Relaxed point defects in NbAsTe (Immm)

Each is one defect in a periodic cell, named by the atoms that it adds and removes. Nearby atoms may have rearranged, and its site needn't be the most stable one. Unless it was free, the lattice is the bulk crystal's, which may come from another functional.

One interstitial H atom (As12HNb12Te12), relaxed in r2SCAN with the lattice free:
37
Lattice="0.0001 10.9193 -0.0055 -5.519 -13.6524 6.4815 -0.0001 -27.3049 12.963" pbc="T T T"
Te -1.827 0.006 2.724
Te -1.827 -5.474 2.77
Nb -3.729 -5.544 5.016
Nb -3.742 0.071 4.965
As -1.827 -12.014 6.424
As -1.827 -9.493 6.444
As -1.827 -6.901 6.469
As -1.827 -4.38 6.489
H -1.827 -2.737 6.454
Nb -3.742 -16.465 7.948
Nb -3.729 -10.85 7.897
Te -3.665 -13.659 9.128
Te -3.687 -19.12 9.193
Te -1.827 -10.92 10.143
Te -1.827 -16.4 10.189
Te -5.486 -10.927 10.202
Te -5.508 -16.387 10.267
Nb -5.431 -13.581 11.446
Nb -1.827 -13.625 11.41
Nb -5.444 -19.197 11.498
Nb -1.827 -19.143 11.451
As -3.631 -25.887 12.919
As -0.023 -25.887 12.919
As -3.607 -23.207 12.928
As -0.047 -23.207 12.928
As -3.607 -20.493 12.948
As -0.047 -20.493 12.948
As -3.631 -17.812 12.957
As -0.023 -17.812 12.957
Nb -5.431 -30.118 14.43
Nb -1.827 -24.556 14.425
Nb -5.444 -24.502 14.378
Nb -1.827 -30.075 14.466
Te -5.508 -27.312 15.609
Te -5.486 -32.772 15.674
Te -3.665 -30.04 16.748
Te -3.687 -24.579 16.683

One interstitial Li atom (As24LiNb24Te24), relaxed in r2SCAN with the lattice free:
73
Lattice="0 -10.7049 0 -11.1296 5.3525 0 0 -5.3525 -13.0164" pbc="T T T"
Nb -1.846 -13.384 -11.559
Nb -9.295 -8.032 -11.559
Nb -5.567 -8.032 -11.575
Nb -1.858 -8.032 -11.555
Nb -9.283 -2.679 -11.555
Nb -5.574 -2.679 -11.575
Te -5.571 -10.708 -10.323
Te -1.861 -10.714 -10.272
Te -9.28 -5.361 -10.272
Te -5.571 -5.356 -10.323
Te -1.861 -5.35 -10.272
Te -9.28 0.003 -10.272
Te -7.41 -8.032 -9.285
Te -3.733 -8.032 -9.281
Te -0.006 -8.032 -9.273
Te -7.408 -2.679 -9.281
Te -3.731 -2.679 -9.285
Te -0.006 -13.384 -9.249
Nb -0.006 -10.751 -7.968
Nb -3.785 -10.728 -8.018
Nb -7.356 -5.376 -8.018
Nb -3.785 -5.335 -8.018
Nb -0.006 -5.313 -7.968
Nb -7.356 0.017 -8.018
As -1.906 -12.039 -6.522
As -1.969 -9.467 -6.522
As -5.565 -9.369 -6.522
Li -0.006 -8.032 -6.522
As -9.235 -6.686 -6.522
As -5.565 -6.694 -6.522
As -1.969 -6.596 -6.522
As -9.172 -4.115 -6.522
As -5.576 -4.017 -6.522
As -1.906 -4.025 -6.522
As -5.576 -1.342 -6.522
As -9.172 -1.244 -6.522
As -9.235 1.327 -6.522
Nb -0.006 -10.751 -5.077
Nb -0.006 -5.313 -5.077
Nb -3.785 -10.728 -5.027
Nb -7.356 -5.376 -5.027
Nb -3.785 -5.335 -5.027
Nb -7.356 0.017 -5.027
Te -7.41 -8.032 -3.759
Te -3.733 -8.032 -3.764
Te -0.006 -8.032 -3.771
Te -7.408 -2.679 -3.764
Te -3.731 -2.679 -3.759
Te -0.006 -2.679 -3.796
Te -1.861 -10.714 -2.773
Te -9.28 -5.361 -2.773
Te -1.861 -5.35 -2.773
Te -9.28 0.003 -2.773
Te -5.571 -5.356 -2.721
Te -5.571 -0.003 -2.721
Nb -5.567 -8.032 -1.47
Nb -1.858 -8.032 -1.49
Nb -9.283 -2.679 -1.49
Nb -5.574 -2.679 -1.47
Nb -1.846 -2.679 -1.486
Nb -9.295 2.673 -1.486
As -0.006 -9.353 -0.02
As -7.442 -6.715 -0.017
As -3.699 -6.715 -0.011
As -0.006 -6.71 -0.02
As -7.442 -3.996 -0.011
As -3.699 -3.996 -0.017
As -0.006 -4.001 -0.008
As -7.442 -1.363 -0.011
As -3.699 -1.363 -0.017
As -0.006 -1.358 -0.008
As -7.442 1.357 -0.017
As -3.699 1.357 -0.011

One interstitial F atom (As24FNb24Te24), relaxed in r2SCAN with the lattice free:
73
Lattice="0 -10.6646 0 -11.0255 5.3323 0 0 -5.3322 -13.177" pbc="T T T"
As -7.365 -11.986 -13.142
As -7.365 -9.326 -13.142
As -7.334 -6.654 -13.142
As -7.334 -3.994 -13.142
Nb -1.837 -13.328 -11.753
Nb -1.837 -7.984 -11.753
Nb -9.171 -7.995 -11.684
Nb -5.528 -7.985 -11.684
Nb -9.171 -2.652 -11.684
Nb -5.528 -2.663 -11.684
Te -1.837 -5.324 -11.267
Te -5.526 -10.656 -10.376
Te -1.837 -10.656 -10.425
Te -9.173 -5.324 -10.376
Te -5.38 -5.324 -10.375
Te -9.319 0.009 -10.375
Te -0.036 -13.338 -9.367
Te -7.349 -7.99 -9.369
Te -3.638 -7.974 -9.367
Te -0.036 -7.974 -9.367
Te -7.349 -2.658 -9.368
Te -3.638 -2.673 -9.367
F -1.837 -5.324 -8.9
Nb -3.621 -10.656 -8.093
Nb -0.052 -10.656 -8.093
Nb -7.296 -5.324 -8.079
Nb -7.403 0.009 -8.079
Nb -3.697 -5.324 -7.89
Nb -11.002 0.009 -7.89
As -5.499 -9.349 -6.611
As -5.538 -6.671 -6.554
As -9.2 -6.631 -6.611
As -9.2 -4.016 -6.611
As -5.538 -3.976 -6.554
As -9.161 -1.339 -6.554
As -5.499 -1.299 -6.611
As -9.161 1.356 -6.554
As -1.837 -11.986 -6.55
As -1.837 -9.326 -6.55
As -1.837 -6.657 -6.392
As -1.837 -3.991 -6.392
Nb -3.669 -10.656 -5.09
Nb -0.005 -10.656 -5.09
Nb -7.342 -5.324 -5.101
Nb -7.357 0.009 -5.101
Nb -3.749 -5.324 -5.008
Nb -10.95 0.009 -5.008
Te -7.349 -7.99 -3.836
Te -3.705 -7.998 -3.78
Te -10.994 -2.665 -3.78
Te -7.349 -2.658 -3.836
Te -3.705 -2.65 -3.78
Te -10.994 2.682 -3.78
Te -1.837 -10.656 -2.775
Te -9.167 -5.324 -2.787
Te -5.577 -5.324 -2.77
Te -1.837 -5.324 -2.768
Te -9.122 0.009 -2.77
Te -5.532 0.009 -2.787
Nb -5.602 -7.957 -1.52
Nb -1.837 -7.983 -1.503
Nb -5.602 -2.69 -1.52
Nb -1.837 -2.665 -1.503
Nb -9.097 -2.625 -1.52
Nb -9.097 2.642 -1.52
As -10.953 -3.941 -0.104
As -3.746 -1.374 -0.104
As -3.746 1.391 -0.104
As -10.953 3.958 -0.104
As -3.719 -6.672 -0.028
As -3.719 -3.976 -0.028
As -10.98 -1.34 -0.028
As -10.98 1.357 -0.028

One interstitial He atom (As24HeNb24Te24), relaxed in r2SCAN with the lattice free:
73
Lattice="0 -10.6754 0 -11.139 5.3377 0 0 -5.3377 -13.0083" pbc="T T T"
As -7.432 -12.004 -13.003
As -3.767 -12.029 -13.002
As -11.033 -9.263 -13.002
As -7.432 -9.346 -13.003
As -3.767 -9.321 -13.002
As -11.085 -6.692 -13.002
As -7.42 -6.667 -13.003
As -3.819 -6.75 -13.002
He -1.857 -5.338 -13.003
As -11.085 -3.984 -13.002
As -7.42 -4.009 -13.003
As -3.819 -3.925 -13.002
As -11.033 -1.412 -13.002
Nb -1.857 -13.322 -11.563
Nb -1.857 -8.028 -11.563
Nb -9.21 -7.993 -11.51
Nb -5.642 -8.02 -11.51
Nb -9.21 -2.682 -11.51
Nb -5.642 -2.656 -11.51
Te -1.857 -10.675 -10.294
Te -1.857 -5.338 -10.274
Te -5.587 -10.675 -10.237
Te -9.265 -5.338 -10.237
Te -5.586 -5.338 -10.241
Te -9.266 0 -10.241
Te -0.005 -13.341 -9.264
Te -3.708 -8.009 -9.264
Te -0.005 -8.009 -9.264
Te -3.708 -2.666 -9.264
Te -7.426 -8.007 -9.197
Te -7.426 -2.669 -9.197
Nb -3.683 -10.675 -7.976
Nb -0.03 -10.675 -7.976
Nb -3.686 -5.338 -7.979
Nb -0.027 -5.338 -7.979
Nb -7.423 -5.338 -7.943
Nb -7.429 0 -7.943
As -1.857 -12.003 -6.497
As -5.538 -9.364 -6.499
As -1.857 -9.348 -6.497
As -1.857 -6.665 -6.5
As -9.314 -6.649 -6.499
As -5.537 -6.649 -6.497
As -9.314 -4.026 -6.499
As -5.537 -4.026 -6.497
As -1.857 -4.01 -6.5
As -9.315 -1.312 -6.497
As -5.538 -1.312 -6.499
As -9.315 1.312 -6.497
Nb -7.428 -5.338 -5.054
Nb -7.424 0 -5.054
Nb -3.686 -10.675 -5.018
Nb -0.027 -10.675 -5.018
Nb -3.683 -5.338 -5.02
Nb -0.03 -5.338 -5.02
Te -7.426 -8.007 -3.8
Te -7.426 -2.669 -3.8
Te -3.708 -8.004 -3.733
Te -0.005 -8.004 -3.733
Te -3.708 -2.671 -3.733
Te -0.005 -2.671 -3.733
Te -9.267 -5.338 -2.756
Te -5.586 -5.338 -2.76
Te -9.266 0 -2.76
Te -5.585 0 -2.756
Te -1.857 -10.675 -2.723
Te -1.857 -5.338 -2.703
Nb -5.642 -7.993 -1.487
Nb -9.21 -2.655 -1.487
Nb -5.642 -2.683 -1.487
Nb -9.21 2.655 -1.487
Nb -1.857 -7.986 -1.433
Nb -1.857 -2.689 -1.433

One interstitial C atom (As24CNb24Te24), relaxed in r2SCAN with the lattice free:
73
Lattice="-0.0348 -10.7109 0 -11.1982 5.3212 0 -0.0174 -5.3555 -12.9685" pbc="T T T"
As -0.092 -14.713 -12.955
As -7.539 -12.121 -12.964
As -3.695 -6.722 -12.966
As -0.077 -6.695 -12.963
As -7.506 -3.99 -12.958
As -3.675 -4.01 -12.952
Nb -5.597 -8.077 -11.571
Nb -1.897 -13.384 -11.466
Nb -9.437 -8.024 -11.525
Nb -1.874 -8.041 -11.481
Nb -9.435 -2.73 -11.518
Nb -5.555 -2.676 -11.523
Te -5.603 -10.728 -10.292
Te -5.643 -5.376 -10.32
Te -9.312 -0.029 -10.314
Te -1.897 -10.705 -10.199
Te -9.404 -5.362 -10.246
Te -1.86 -5.359 -10.108
Te -3.831 -8.067 -9.285
Te -7.495 -8.033 -9.313
Te -7.475 -2.685 -9.3
Te -11.21 -8.017 -9.208
Te -11.212 -2.691 -9.179
Te -3.753 -2.695 -9.2
Nb -3.84 -10.724 -7.952
Nb -3.976 -5.4 -8.038
Nb -7.455 -5.348 -8.023
Nb -7.443 0.022 -8.03
Nb -10.93 0.063 -7.976
Nb -11.209 -5.357 -7.925
As -1.905 -12.04 -6.493
As -1.998 -9.468 -6.493
As -5.681 -9.386 -6.493
As -2.557 -6.959 -6.493
As -5.752 -6.711 -6.493
As -9.284 -6.645 -6.493
C -0.863 -6.157 -6.493
As -1.814 -4.259 -6.493
As -9.283 -4.032 -6.493
As -5.673 -4.019 -6.493
As -9.138 -1.323 -6.493
As -5.663 -1.321 -6.493
As -9.168 1.383 -6.493
Nb -11.209 -5.357 -5.062
Nb -3.84 -10.724 -5.035
Nb -7.455 -5.348 -4.964
Nb -7.443 0.022 -4.957
Nb -10.93 0.063 -5.011
Nb -3.976 -5.4 -4.949
Te -11.212 -2.691 -3.807
Te -3.753 -2.695 -3.786
Te -11.175 2.694 -3.779
Te -3.831 -8.067 -3.701
Te -7.495 -8.033 -3.673
Te -7.475 -2.685 -3.686
Te -1.86 -5.359 -2.879
Te -1.897 -10.705 -2.788
Te -9.404 -5.362 -2.741
Te -5.643 -5.376 -2.667
Te -9.312 -0.029 -2.672
Te -5.568 -0.017 -2.695
Nb -1.874 -8.041 -1.506
Nb -9.435 -2.73 -1.468
Nb -5.555 -2.676 -1.463
Nb -1.862 -2.673 -1.52
Nb -9.402 2.687 -1.461
Nb -5.597 -8.077 -1.415
As -3.695 -6.722 -0.021
As -0.077 -6.695 -0.024
As -7.506 -3.99 -0.028
As -3.675 -4.01 -0.034
As -0.057 -4.002 -0.031
As -7.504 -1.41 -0.023

One interstitial N atom (As24NNb24Te24), relaxed in r2SCAN with the lattice free:
73
Lattice="-0.0221 -10.6606 0 -11.1681 5.3084 0 -0.0111 -5.3303 -13.0131" pbc="T T T"
Nb -1.908 -13.325 -11.578
Nb -1.681 -7.975 -11.597
Nb -9.272 -7.991 -11.504
Nb -5.762 -7.996 -11.462
Nb -5.631 -2.695 -11.527
Nb -9.238 -2.642 -11.516
Te -1.873 -10.667 -10.294
Te -1.852 -5.307 -10.31
Te -5.656 -10.683 -10.199
Te -9.307 -5.337 -10.231
Te -5.608 -5.333 -10.249
Te -9.299 0 -10.228
Te -3.699 -7.998 -9.351
Te -0.05 -13.315 -9.277
Te -3.711 -2.666 -9.273
Te -7.487 -8.008 -9.185
Te -11.154 -2.684 -9.236
Te -7.432 -2.674 -9.21
Nb -3.705 -10.674 -7.989
Nb -0.071 -10.665 -7.983
Nb -7.449 -5.335 -7.954
Nb -3.697 -5.322 -8.003
Nb -0.048 -5.316 -7.981
Nb -7.45 -0.02 -7.927
As -1.893 -11.989 -6.496
As -5.559 -9.356 -6.521
As -1.893 -9.329 -6.513
As -9.358 -6.652 -6.518
As -1.882 -6.659 -6.524
As -5.546 -6.648 -6.532
As -9.36 -4.039 -6.517
As -5.547 -4.026 -6.499
As -1.882 -3.999 -6.507
As -9.347 -1.321 -6.502
As -5.535 -1.318 -6.488
As -9.349 1.292 -6.503
Nb -7.461 -5.35 -5.093
Nb -7.438 -0.004 -5.066
Nb -3.708 -10.653 -5.017
Nb -0.059 -10.647 -5.039
Nb -3.694 -5.343 -5.031
Nb -0.06 -5.335 -5.037
Te -7.443 -8.004 -3.81
Te -7.476 -2.678 -3.835
Te -11.143 2.647 -3.784
Te -3.723 -7.996 -3.747
Te -0.039 -7.985 -3.743
Te -3.688 -2.668 -3.669
Te -5.645 -5.353 -2.821
Te -9.31 -5.33 -2.792
Te -9.296 -0.007 -2.789
Te -5.597 -0.002 -2.771
Te -1.863 -10.638 -2.71
Te -1.862 -5.337 -2.726
Nb -5.751 -2.666 -1.558
Nb -5.642 -8.025 -1.493
Nb -9.261 -2.661 -1.516
Nb -9.227 2.688 -1.504
Nb -1.897 -7.995 -1.442
Nb -1.669 -2.644 -1.423
As -7.439 -6.667 -0.003
As -3.831 -6.717 -0.003
As -4.339 -4.198 -0.003
As -11.121 -3.96 -0.003
As -7.516 -4.008 -0.003
N -2.577 -3.748 -0.003
As -11.134 -1.364 -0.003
As -3.792 -1.373 -0.003
As -7.48 -1.321 -0.003
As -10.947 1.34 -0.003
As -7.442 1.336 -0.003
As -3.76 1.269 -0.003
As -11.032 4.022 -0.003

One interstitial B atom (As24BNb24Te24), relaxed in r2SCAN with the lattice free:
73
Lattice="0.0005 10.6904 -0.0001 11.1827 5.3446 -0.0016 -0.0022 -5.3455 -13.0056" pbc="T T T"
As 0.028 -3.981 -12.982
As 0.03 -1.341 -12.99
As 3.696 -1.342 -12.991
As 0.031 1.355 -12.99
As 3.697 1.354 -12.991
As 0.028 3.994 -12.982
As 3.7 3.994 -12.982
As 3.7 6.709 -12.982
Nb 1.864 -2.661 -11.509
Nb 1.864 2.674 -11.509
Nb 5.58 2.674 -11.542
Nb 9.33 2.683 -11.543
Nb 5.581 8.028 -11.542
Nb 9.33 8.019 -11.543
Te 1.864 5.352 -10.363
Te 5.588 0.006 -10.281
Te 5.67 5.352 -10.29
Te 9.323 5.351 -10.281
Te 9.241 10.697 -10.29
Te 1.864 0.007 -10.192
Te 3.777 2.676 -9.229
Te 7.455 2.679 -9.246
Te 11.134 2.682 -9.23
Te 3.777 8.027 -9.229
Te 7.456 8.024 -9.246
Te 11.134 8.021 -9.23
B 1.865 5.351 -8.117
Nb 3.804 0.006 -7.953
Nb 3.989 5.352 -7.951
Nb 11.107 5.351 -7.954
Nb 10.923 10.697 -7.953
Nb 7.52 5.352 -7.946
Nb 7.392 10.697 -7.946
As 1.864 -1.266 -6.528
As 1.865 1.279 -6.528
As 5.607 1.348 -6.462
As 1.865 4.002 -6.487
As 9.304 4.01 -6.462
As 1.865 6.701 -6.488
As 9.305 6.692 -6.462
As 5.608 9.356 -6.462
As 5.689 4.019 -6.417
As 5.689 6.685 -6.417
As 9.223 9.364 -6.418
As 9.224 12.03 -6.418
Nb 3.766 0.007 -5.029
Nb 3.757 5.352 -5.013
Nb 7.516 5.352 -4.962
Nb 11.146 5.351 -5.03
Nb 7.397 10.697 -4.962
Nb 11.156 10.696 -5.014
Te 0.005 2.682 -3.762
Te 3.725 2.682 -3.762
Te 0.006 8.022 -3.762
Te 3.725 8.022 -3.762
Te 7.456 2.679 -3.684
Te 7.457 8.024 -3.684
Te 1.865 0.007 -2.762
Te 1.865 5.352 -2.764
Te 5.586 5.352 -2.725
Te 9.359 5.351 -2.693
Te 5.555 10.697 -2.693
Te 9.327 10.697 -2.725
Nb 1.865 2.684 -1.471
Nb 1.866 8.02 -1.471
Nb 5.55 2.687 -1.449
Nb 5.55 8.016 -1.449
Nb 9.364 8.032 -1.449
Nb 9.364 13.361 -1.449
As 7.456 3.982 -0.01
As 7.456 6.722 -0.01
As 7.458 9.327 -0.01
As 7.458 12.067 -0.01

One interstitial O atom (As24Nb24OTe24), relaxed in r2SCAN with the lattice free:
73
Lattice="-0.0178 10.6607 0 11.1666 5.3135 0 0.0089 -5.3303 -13.0131" pbc="T T T"
As 0.063 -3.98 -13.009
As 0.075 -1.377 -13.009
As 3.682 -1.336 -13.009
As 6.785 -1.152 -13.009
As 0.117 1.302 -13.009
As 3.767 1.318 -13.009
As 7.386 1.39 -13.009
As 0.194 3.977 -13.009
As 3.743 3.986 -13.009
As 7.425 4.034 -13.009
As 3.696 6.635 -13.009
As 7.337 6.704 -13.009
O 8.578 9.177 -13.009
Nb 9.309 2.661 -11.576
Nb 9.482 7.968 -11.587
Nb 1.926 -2.684 -11.506
Nb 1.954 2.633 -11.528
Nb 5.553 2.682 -11.515
Nb 5.435 7.967 -11.452
Te 9.329 5.306 -10.31
Te 9.308 10.646 -10.291
Te 1.883 -0.014 -10.23
Te 5.547 0.008 -10.182
Te 1.878 5.319 -10.229
Te 5.575 5.312 -10.233
Te 11.157 2.642 -9.266
Te 0.029 2.655 -9.253
Te 7.474 2.653 -9.267
Te 7.486 7.981 -9.338
Te 3.743 2.657 -9.203
Te 3.694 7.992 -9.173
Nb 7.489 5.31 -7.993
Nb 11.134 5.304 -7.977
Nb 11.114 10.641 -7.984
Nb 7.481 10.655 -7.978
Nb 3.725 0.004 -7.918
Nb 3.727 5.316 -7.946
As 1.827 -1.313 -6.494
As 1.826 1.301 -6.494
As 5.644 1.301 -6.482
As 1.818 4.018 -6.512
As 5.633 4.011 -6.494
As 9.303 3.982 -6.5
As 1.817 6.632 -6.511
As 5.635 6.631 -6.524
As 9.306 6.643 -6.514
As 5.624 9.341 -6.511
As 9.294 9.312 -6.506
As 9.297 11.973 -6.492
Nb 3.736 -0.014 -5.059
Nb 3.716 5.334 -5.088
Nb 7.49 5.324 -5.027
Nb 11.123 5.311 -5.021
Nb 7.48 10.64 -5.012
Nb 11.125 10.635 -5.029
Te 3.703 2.662 -3.833
Te 0.02 7.985 -3.753
Te 3.734 7.987 -3.802
Te 7.495 2.651 -3.668
Te 7.465 7.983 -3.739
Te 11.148 7.972 -3.739
Te 1.887 -0.012 -2.776
Te 1.875 5.316 -2.776
Te 5.539 5.338 -2.824
Te 5.566 10.642 -2.772
Te 9.317 5.316 -2.715
Te 9.32 10.636 -2.695
Nb 5.444 2.636 -1.554
Nb 1.918 2.647 -1.5
Nb 1.945 7.963 -1.477
Nb 5.544 8.012 -1.49
Nb 9.3 7.991 -1.43
Nb 9.473 13.299 -1.418
